Relaxed surfaces of V8B18Li5NaMg2F2 (P3m1)

Miller indices refer to the conventional cell with roughly a = 3.0 Å, c = 46.0 Å. A slab's termination, or an adsorbate's site, needn't be the most stable one. Unless it was free, the lattice is the bulk crystal's, which may come from another functional.

A (01-15) slab (90 B, 10 F, 25 Li, 10 Mg, 5 Na and 40 V atoms), relaxed in r2SCAN with the first 63 atoms held:
180
Lattice="2.9851 0 0 -1.4926 47.7768 0 0 0 27.0759" pbc="T T F"
V 0 35.553 11.523
V 1.493 6.55 11.618
V 1.493 44.932 11.573
Mg 1.493 24.614 11.912
B 0 1.969 12.01
B 0 8.24 12.038
Li 0 27.533 11.987
B 1.493 37.208 11.953
B 0 40.344 11.967
B 0 46.613 11.996
B 1.493 11.381 12.05
Li 1.493 29.961 12.2
V 1.493 3.649 12.433
Na 1.493 16.35 12.444
Li 0 32.45 12.395
V 1.493 42.033 12.388
Li 0 13.102 12.462
Mg 0 19.465 12.464
B 1.493 34.305 12.769
B 0 37.44 12.783
B 0 43.713 12.81
B 1.493 46.846 12.825
B 0 5.338 12.854
B 1.493 8.473 12.868
V 1.493 0.75 13.248
V 1.493 39.132 13.203
V 0 10.131 13.297
Li 0 22.383 13.434
F 0 28.876 13.4
F 1.493 31.297 13.614
B 0 34.527 13.602
B 0 40.81 13.626
B 1.493 43.947 13.64
B 0 2.435 13.669
B 1.493 5.571 13.683
B 1.493 11.848 13.71
V 1.493 36.252 14.012
V 0 7.25 14.107
V 0 45.631 14.062
Mg 0 25.313 14.401
B 0 37.908 14.442
B 1.493 2.668 14.499
B 1.493 8.939 14.527
B 0 12.081 14.539
Li 1.493 28.233 14.475
B 1.493 41.044 14.456
B 1.493 47.312 14.484
Li 0 30.661 14.688
V 0 4.349 14.922
Na 0 17.049 14.933
Li 1.493 33.15 14.884
V 0 42.732 14.876
Li 1.493 13.801 14.951
Mg 1.493 20.165 14.953
B 1.493 6.037 15.343
B 0 35.004 15.258
B 1.493 38.139 15.272
B 1.493 44.413 15.299
B 0 47.545 15.314
B 0 9.173 15.356
V 0 1.45 15.737
V 0 39.831 15.692
V 1.493 10.831 15.786
Na 1.493 14.708 6.261
Mg 0 17.825 7.191
Li 0 11.448 7.421
V 1.493 40.759 7.62
V 1.493 2.349 7.663
B 0 42.288 7.828
B 0 3.877 7.871
B 0 36.196 7.893
B 1.493 45.554 7.915
B 1.493 7.117 7.968
Li 0 30.986 8.017
B 1.493 32.986 8.076
Li 0 20.81 8.214
V 0 8.615 8.423
V 1.493 37.677 8.353
V 0 47.028 8.377
B 1.493 4.297 8.52
B 0 33.218 8.486
B 0 39.437 8.537
B 1.493 42.705 8.474
B 0 1.02 8.576
B 1.493 10.284 8.733
F 0 27.536 8.827
F 1.493 30.133 8.904
V 1.493 34.973 9.028
V 0 5.878 9.138
Li 1.493 26.721 9.14
V 0 44.281 9.094
Na 0 15.385 9.395
Mg 0 23.652 9.376
B 1.493 39.657 9.444
B 1.493 1.251 9.486
B 0 10.609 9.52
B 0 36.566 9.524
B 1.493 7.508 9.605
B 1.493 45.92 9.555
Mg 1.493 18.608 9.821
Li 0 29.074 9.791
Li 1.493 12.283 9.905
V 0 41.33 9.917
V 0 2.928 9.962
Li 1.493 31.639 10.145
B 0 33.652 10.229
B 1.493 4.633 10.318
B 1.493 36.781 10.327
B 1.493 43.032 10.271
B 0 7.773 10.413
B 0 46.172 10.365
V 0 38.471 10.723
V 0 0.062 10.761
V 1.493 9.425 10.829
Li 1.493 21.534 10.857
F 1.493 28.302 11.138
B 1.493 33.855 11.086
B 1.493 40.126 11.129
B 0 43.255 11.128
B 1.493 1.737 11.17
B 0 4.864 11.176
B 0 11.138 11.189
F 0 30.756 11.236
F 1.493 29.547 15.902
F 0 31.926 16.048
Li 1.493 23.106 16.06
B 1.493 35.222 16.129
B 1.493 41.512 16.143
B 0 44.655 16.148
B 1.493 3.123 16.192
B 0 6.27 16.192
B 0 12.529 16.229
V 0 36.955 16.441
V 1.493 7.922 16.542
V 1.493 46.321 16.499
B 1.493 0.206 16.935
Li 0 28.767 16.85
Li 1.493 31.269 16.941
B 1.493 38.603 16.891
B 0 9.599 16.976
B 0 41.757 17.004
B 0 3.363 17.054
B 1.493 12.762 17.09
Mg 1.493 25.977 17.107
V 1.493 43.459 17.335
V 1.493 5.063 17.377
Li 0 14.541 17.387
Li 0 34.007 17.426
Mg 0 20.9 17.591
B 0 0.432 17.738
B 0 38.841 17.693
B 1.493 9.807 17.776
B 1.493 35.75 17.813
B 0 45.054 17.921
B 0 6.658 17.957
Na 1.493 17.873 18.069
V 1.493 2.063 18.248
V 1.493 40.478 18.19
V 0 11.392 18.285
F 0 30.012 18.398
F 1.493 32.402 18.46
B 0 36.149 18.528
B 1.493 45.409 18.618
B 1.493 7.002 18.655
Li 0 23.695 18.722
B 0 3.769 18.834
B 1.493 13.252 18.821
B 0 42.169 18.786
V 0 8.659 18.935
V 1.493 37.726 18.875
V 0 47.069 18.898
Li 1.493 29.015 19.133
Li 0 31.756 19.132
B 1.493 3.99 19.307
B 0 13.382 19.262
B 0 39.253 19.318
B 1.493 42.388 19.264
B 0 0.813 19.368
B 1.493 10.191 19.403
Mg 0 26.465 19.815

A (01-15) slab (90 B, 10 F, 25 Li, 10 Mg, 5 Na and 40 V atoms), relaxed in r2SCAN with the first 67 atoms held:
180
Lattice="2.9851 0 0 -1.4926 47.7768 0 0 0 27.1148" pbc="T T F"
F 1.493 31.297 11.314
B 0 34.527 11.301
B 0 40.81 11.325
B 1.493 43.947 11.339
B 0 2.435 11.369
B 1.493 5.571 11.383
B 1.493 11.848 11.409
V 1.493 36.252 11.711
V 0 7.25 11.806
V 0 45.631 11.761
Mg 0 25.313 12.1
B 0 37.908 12.141
B 1.493 2.668 12.198
B 1.493 8.939 12.226
B 0 12.081 12.238
Li 1.493 28.233 12.175
B 1.493 41.044 12.155
B 1.493 47.312 12.184
Li 0 30.661 12.388
V 0 4.349 12.621
Na 0 17.049 12.632
Li 1.493 33.15 12.583
V 0 42.732 12.576
Li 1.493 13.801 12.65
Mg 1.493 20.165 12.652
B 1.493 6.037 13.042
B 0 35.004 12.957
B 1.493 38.139 12.971
B 1.493 44.413 12.998
B 0 47.545 13.013
B 0 9.173 13.056
V 0 1.45 13.436
V 0 39.831 13.391
V 1.493 10.831 13.485
Li 1.493 23.083 13.622
F 1.493 29.575 13.588
F 0 31.997 13.802
B 1.493 35.226 13.79
B 1.493 41.51 13.814
B 0 44.646 13.828
B 1.493 3.134 13.857
B 0 6.27 13.871
B 0 12.547 13.898
V 0 36.951 14.2
V 1.493 46.331 14.25
V 1.493 7.949 14.295
Mg 1.493 26.013 14.589
B 1.493 38.607 14.63
B 0 41.743 14.644
B 1.493 0.235 14.672
B 0 3.368 14.687
B 0 9.639 14.715
B 1.493 12.78 14.727
Li 0 28.932 14.664
Li 1.493 31.36 14.876
V 1.493 5.048 15.11
Li 0 14.5 15.139
Na 1.493 17.749 15.121
Mg 0 20.864 15.141
Li 0 33.849 15.072
V 1.493 43.432 15.064
B 1.493 35.704 15.446
B 0 0.468 15.502
B 0 6.737 15.531
B 1.493 9.872 15.544
B 0 38.839 15.46
B 0 45.112 15.487
Na 0 15.431 6.443
Mg 1.493 18.553 7.373
Li 1.493 12.159 7.625
Li 1.493 31.984 7.775
V 0 41.452 7.815
V 0 3.052 7.859
Li 0 29.092 7.93
B 1.493 42.98 8.025
B 1.493 4.58 8.067
B 1.493 36.876 8.082
B 0 46.249 8.107
B 0 7.824 8.16
B 0 33.671 8.207
Li 1.493 21.555 8.389
V 0 38.353 8.539
V 1.493 9.323 8.618
V 1.493 47.725 8.569
B 0 4.998 8.718
B 1.493 33.961 8.682
B 1.493 40.123 8.727
B 0 43.397 8.674
B 1.493 1.72 8.77
F 1.493 28.307 8.782
B 0 10.996 8.936
F 0 30.626 8.924
V 0 35.637 9.234
V 1.493 6.581 9.332
V 1.493 44.975 9.291
Mg 1.493 24.433 9.527
Na 1.493 16.102 9.582
B 0 40.347 9.635
B 0 1.952 9.68
B 1.493 11.317 9.725
B 1.493 37.244 9.713
B 0 46.617 9.745
B 0 8.213 9.796
Li 0 27.401 9.767
Mg 0 19.329 10.002
Li 1.493 29.937 10.013
Li 0 12.992 10.11
V 1.493 42.023 10.112
V 1.493 3.631 10.158
Li 0 32.434 10.192
B 1.493 34.349 10.444
B 0 5.336 10.515
B 0 37.473 10.517
B 0 43.728 10.47
B 1.493 8.477 10.603
B 1.493 46.869 10.555
V 1.493 39.159 10.913
V 1.493 0.761 10.951
V 0 10.129 11.022
Li 0 22.273 11.029
F 0 28.875 11.145
V 1.493 2.153 15.918
V 1.493 40.537 15.866
V 0 11.52 15.961
F 0 30.264 16.055
F 1.493 32.705 16.083
Li 0 23.836 16.249
B 0 35.923 16.322
B 0 42.215 16.329
B 1.493 45.356 16.336
B 0 3.824 16.379
B 1.493 6.969 16.379
B 1.493 13.225 16.416
V 1.493 37.659 16.627
V 0 8.621 16.73
V 0 47.022 16.686
B 0 0.908 17.121
Li 0 32.12 17.052
B 0 39.31 17.074
B 1.493 4.063 17.241
B 1.493 10.297 17.162
Mg 0 26.708 17.218
Li 1.493 29.663 17.219
B 1.493 42.459 17.191
B 0 13.456 17.276
V 0 44.161 17.522
V 0 5.762 17.565
Li 1.493 15.238 17.578
Mg 1.493 21.662 17.779
B 1.493 1.134 17.924
B 1.493 39.546 17.876
B 0 10.505 17.962
Li 1.493 34.441 17.961
B 0 36.465 17.991
B 1.493 7.357 18.144
B 1.493 45.756 18.108
Na 0 18.624 18.237
V 0 2.765 18.434
V 0 41.182 18.374
V 1.493 12.09 18.469
F 1.493 31.008 18.455
F 0 33.298 18.485
B 1.493 36.864 18.704
B 0 7.701 18.842
B 0 46.11 18.805
Li 1.493 24.513 18.885
B 1.493 4.469 19.021
B 0 13.945 19.009
B 1.493 42.871 18.973
V 1.493 9.358 19.122
V 0 38.433 19.061
V -1.493 47.771 19.084
Li 0 31.682 19.283
B 0 4.69 19.495
B 1.493 14.076 19.452
B 1.493 39.963 19.501
B 0 43.091 19.451
B 1.493 1.515 19.553
B 0 10.89 19.588
Mg 1.493 27.482 19.8

A (01-17) slab (90 B, 10 F, 25 Li, 10 Mg, 5 Na and 40 V atoms), relaxed in r2SCAN with the first 64 atoms held:
180
Lattice="2.9851 0 0 -1.4926 49.4269 0 0 0 26.7453" pbc="T T F"
Mg 1.493 24.062 11.201
V 0 45.19 11.223
B 0 40.349 11.275
V 0 2.311 11.425
B 0 7.154 11.371
B 1.493 46.905 11.474
V 1.493 8.847 11.631
B 1.493 4.033 11.673
B 0 10.596 11.869
B 0 34.095 11.884
V 1.493 35.853 12.118
B 1.493 40.665 12.077
F 1.493 30.883 12.221
Mg 0 18.996 12.268
F 0 28.452 12.252
V 0 42.387 12.325
B 0 47.22 12.276
B 0 37.544 12.379
B 0 4.348 12.475
V 1.493 48.935 12.527
Na 1.493 15.894 12.563
B 1.493 44.102 12.577
V 1.493 6.061 12.727
B 1.493 10.911 12.671
B 1.493 1.227 12.777
Li 0 12.664 12.907
Li 0 21.997 12.94
B 0 7.785 12.975
B 1.493 37.858 13.182
Li 1.493 32.854 13.298
Li 1.493 27.921 13.387
Li 0 30.358 13.354
V 0 39.583 13.429
B 0 44.418 13.379
B 0 34.737 13.483
B 0 1.542 13.579
Mg 0 25.009 13.607
V 1.493 46.136 13.629
B 1.493 41.296 13.681
V 1.493 3.257 13.83
B 1.493 8.1 13.777
B 0 47.851 13.88
V 0 9.793 14.037
B 0 4.979 14.079
B 1.493 11.542 14.275
B 1.493 35.042 14.289
V 0 36.799 14.524
B 0 41.611 14.483
F 0 31.83 14.627
Mg 1.493 19.942 14.674
F 1.493 29.399 14.657
V 1.493 43.334 14.731
B 1.493 48.167 14.682
B 1.493 38.49 14.785
V 1.493 0.455 14.933
B 1.493 5.295 14.881
Na 0 16.841 14.968
B 0 45.048 14.983
V 0 7.008 15.133
B 0 11.858 15.077
B 0 2.173 15.183
Li 1.493 13.611 15.313
Li 1.493 22.943 15.345
B 1.493 8.731 15.381
Na 1.493 13.668 6.56
Li 0 29.072 6.914
Mg 0 16.866 7.164
F 1.493 29.93 7.252
F 0 27.362 7.427
B 0 45.463 7.531
B 0 2.636 7.705
V 0 40.667 7.708
Li 0 10.193 7.838
B 0 35.829 7.768
B 1.493 42.206 7.768
Li 0 19.952 7.872
V 1.493 47.025 7.853
V 1.493 4.198 8.047
B 1.493 8.41 8.048
B 0 48.703 7.953
B 1.493 6.63 8.121
B 0 5.835 8.17
B 1.493 36.116 8.233
Li 1.493 27.097 8.293
B 0 42.684 8.375
B 1.493 49.19 8.527
Mg 0 22.929 8.748
Li 1.493 30.867 8.752
V 0 37.724 8.766
B 1.493 39.429 8.766
V 1.493 44.33 8.803
B 0 33.047 8.911
V 1.493 1.42 8.963
B 0 45.995 9.123
B 0 3.119 9.312
V 0 7.793 9.304
B 1.493 9.491 9.405
B 1.493 33.172 9.406
Na 0 14.708 9.621
B 0 39.746 9.636
Mg 1.493 17.929 9.712
V 0 34.987 9.747
F 0 30.163 9.943
V 1.493 41.462 9.942
B 1.493 46.325 9.903
B 1.493 36.661 9.955
B 1.493 3.462 10.085
F 1.493 27.531 10.09
B 0 43.181 10.118
B 0 9.891 10.217
V 0 48.014 10.157
B 0 0.303 10.292
V 0 5.12 10.393
Li 1.493 11.594 10.403
Li 1.493 20.933 10.428
B 1.493 6.786 10.599
B 0 36.942 10.774
Li 0 27.031 10.948
Li 1.493 29.321 10.85
Li 0 31.792 10.975
V 1.493 38.669 11.048
B 1.493 43.483 10.951
B 1.493 0.61 11.138
B 1.493 33.777 11.072
Li 1.493 31.191 15.594
Li 0 33.87 15.622
B 0 38.816 15.589
Li 0 28.696 15.672
V 1.493 40.525 15.813
B 1.493 45.387 15.807
B 1.493 35.672 15.89
B 1.493 2.489 16.039
V 0 47.086 15.989
B 0 42.26 16.087
V 0 4.19 16.19
B 0 9.019 16.226
Mg 1.493 25.944 16.198
B 1.493 48.782 16.252
B 1.493 5.88 16.449
V 1.493 10.696 16.403
B 0 12.442 16.684
B 0 35.966 16.714
V 1.493 37.736 16.901
B 1.493 42.58 16.908
F 0 30.108 17.036
F 1.493 32.505 17.049
B 0 49.12 17.031
V 0 44.326 17.128
B 0 6.211 17.226
Mg 0 20.944 17.2
B 0 39.465 17.218
V 0 1.388 17.366
V 1.493 7.89 17.537
B 1.493 12.756 17.498
B 1.493 45.972 17.535
B 1.493 3.028 17.813
Li 0 31.843 17.768
Li 1.493 29.197 17.932
B 0 9.482 17.996
Na 1.493 17.972 18.037
Li 0 23.831 17.978
Li 1.493 34.964 18.034
Li 0 14.344 18.071
B 1.493 39.8 18.09
V 0 41.505 18.081
B 0 46.403 18.184
B 0 36.599 18.346
V 1.493 48.097 18.298
B 0 3.51 18.39
V 1.493 5.192 18.498
B 1.493 0.225 18.628
B 1.493 9.929 18.572
B 1.493 43.124 18.646
V 0 11.581 18.728
B 0 6.749 18.815
Mg 0 26.704 18.831
B 1.493 37.079 19.027
V 0 38.565 19.149
B 0 43.374 19.116
B 1.493 12.879 19.181

A (01-16) slab (90 B, 10 F, 25 Li, 10 Mg, 5 Na and 40 V atoms), relaxed in r2SCAN with the first 66 atoms held:
180
Lattice="2.9851 0 0 0 48.54 0 0 0 27.0049" pbc="T T F"
B 0 7.468 11.283
B 1.493 36.945 11.345
B 1.493 4.336 11.429
V 1.493 41.785 11.532
V 1.493 9.146 11.626
B 1.493 46.614 11.722
Li 0 27.284 11.875
B 0 43.485 11.868
B 0 10.881 11.95
Mg 1.493 24.364 11.95
Li 1.493 29.72 11.963
Li 0 32.216 12.031
V 0 48.315 12.058
B 0 4.611 12.246
B 0 37.218 12.163
B 1.493 34.087 12.309
B 1.493 1.479 12.393
V 1.493 38.929 12.495
V 1.493 6.31 12.583
B 1.493 43.761 12.685
B 1.493 11.156 12.767
Mg 0 19.251 12.765
B 0 40.628 12.832
B 0 8.019 12.916
Na 1.493 16.139 12.906
V 0 45.465 13.019
Li 0 12.895 13.09
B 0 34.351 13.13
B 0 1.754 13.209
F 0 28.697 13.218
F 1.493 31.126 13.308
B 1.493 47.165 13.355
V 1.493 3.454 13.546
V 1.493 36.095 13.451
Li 0 22.215 13.585
B 1.493 40.903 13.648
B 1.493 8.294 13.732
B 0 37.771 13.795
B 0 5.162 13.879
V 0 42.611 13.982
V 0 9.972 14.076
B 0 47.44 14.172
Li 1.493 28.11 14.325
B 1.493 44.311 14.318
B 1.493 11.707 14.4
Mg 0 25.19 14.4
Li 0 30.546 14.413
V 1.493 0.601 14.508
Li 1.493 33.042 14.481
B 1.493 38.044 14.612
B 1.493 5.437 14.696
B 0 2.305 14.843
B 0 34.913 14.759
V 0 39.756 14.945
V 0 7.136 15.032
B 0 44.587 15.134
B 0 11.982 15.217
Mg 1.493 20.077 15.215
B 1.493 41.454 15.281
B 1.493 8.845 15.365
Na 0 16.965 15.355
Li 1.493 13.722 15.539
V 1.493 46.291 15.469
B 1.493 35.177 15.579
B 1.493 2.58 15.659
F 1.493 29.523 15.667
Na 1.493 14.25 6.772
Mg 0 17.407 7.549
B 1.493 32.702 7.549
B 1.493 48.529 7.678
Li 0 29.164 7.833
V 1.493 37.445 7.802
V 1.493 5.01 7.945
Li 0 10.794 7.931
B 0 38.981 7.931
B 1.493 42.232 7.858
B 0 6.479 8
B 1.493 7.295 7.978
B 1.493 9.002 8.037
B 0 32.971 7.974
B 0 0.22 8.152
F 0 27.447 8.33
V 0 43.775 8.259
Li 0 20.455 8.401
B 1.493 45.449 8.457
F 1.493 29.728 8.568
B 1.493 39.427 8.565
V 1.493 34.481 8.715
V 1.493 1.817 8.792
B 0 36.173 8.802
B 0 3.568 8.853
V 0 41.039 9.088
B 0 45.848 9.127
Li 1.493 27.728 9.239
V 0 8.325 9.297
B 1.493 9.981 9.448
Mg 0 23.389 9.427
B 1.493 42.684 9.476
V 1.493 47.472 9.616
B 1.493 3.826 9.738
B 1.493 36.432 9.69
Li 1.493 31.082 9.763
B 0 33.372 9.835
B 0 0.671 9.91
Na 0 15.125 9.891
Mg 1.493 18.338 10.148
V 0 38.131 10.069
V 0 5.495 10.203
B 0 10.317 10.284
B 1.493 39.829 10.335
B 0 42.971 10.274
B 1.493 7.161 10.487
Li 1.493 12.001 10.581
V 1.493 44.647 10.617
B 1.493 33.551 10.68
B 1.493 0.938 10.751
B 0 46.336 10.878
Li 1.493 21.299 11.009
F 0 30.565 11.012
V 0 35.321 11.023
V 0 2.648 11.121
F 1.493 27.864 11.081
B 0 40.092 11.18
F 0 31.911 15.694
B 0 47.985 15.825
V 0 36.923 15.876
V 0 4.267 15.98
B 0 41.746 16.121
B 0 9.113 16.191
Li 1.493 23.064 16.172
B 1.493 38.612 16.242
B 1.493 5.979 16.328
V 1.493 43.43 16.381
V 1.493 10.77 16.473
Li 1.493 31.282 16.63
Li 0 28.821 16.688
B 0 45.108 16.728
B 1.493 48.248 16.669
B 0 12.503 16.847
V 0 1.415 16.935
Li 0 33.94 16.922
Mg 1.493 25.998 17.034
B 0 38.899 17.074
B 0 6.241 17.168
B 1.493 35.742 17.241
B 1.493 3.124 17.327
V 1.493 7.955 17.435
V 1.493 40.613 17.386
B 1.493 45.395 17.525
B 1.493 12.774 17.675
Mg 0 20.942 17.819
B 0 9.548 17.923
B 0 42.238 17.872
V 0 47.042 17.921
F 1.493 32.551 18.013
B 0 36.077 17.994
F 0 30.166 18.136
B 0 3.4 18.222
V 1.493 37.747 18.182
V 1.493 5.117 18.292
Li 0 14.336 18.321
B 1.493 0.115 18.44
Na 1.493 17.931 18.486
B 1.493 42.633 18.546
B 1.493 9.892 18.62
V 0 44.312 18.743
V 0 11.546 18.849
Li 0 23.825 18.781
Li 0 31.983 18.844
B 0 39.358 18.836
B 0 6.703 18.932
Li 1.493 29.299 18.995
B 0 0.563 19.07
B 1.493 45.848 19.141
V 1.493 2.098 19.203
B 1.493 39.568 19.324
B 1.493 6.955 19.403
B 1.493 12.832 19.362
Li 1.493 35.158 19.413
Mg 0 26.699 19.67
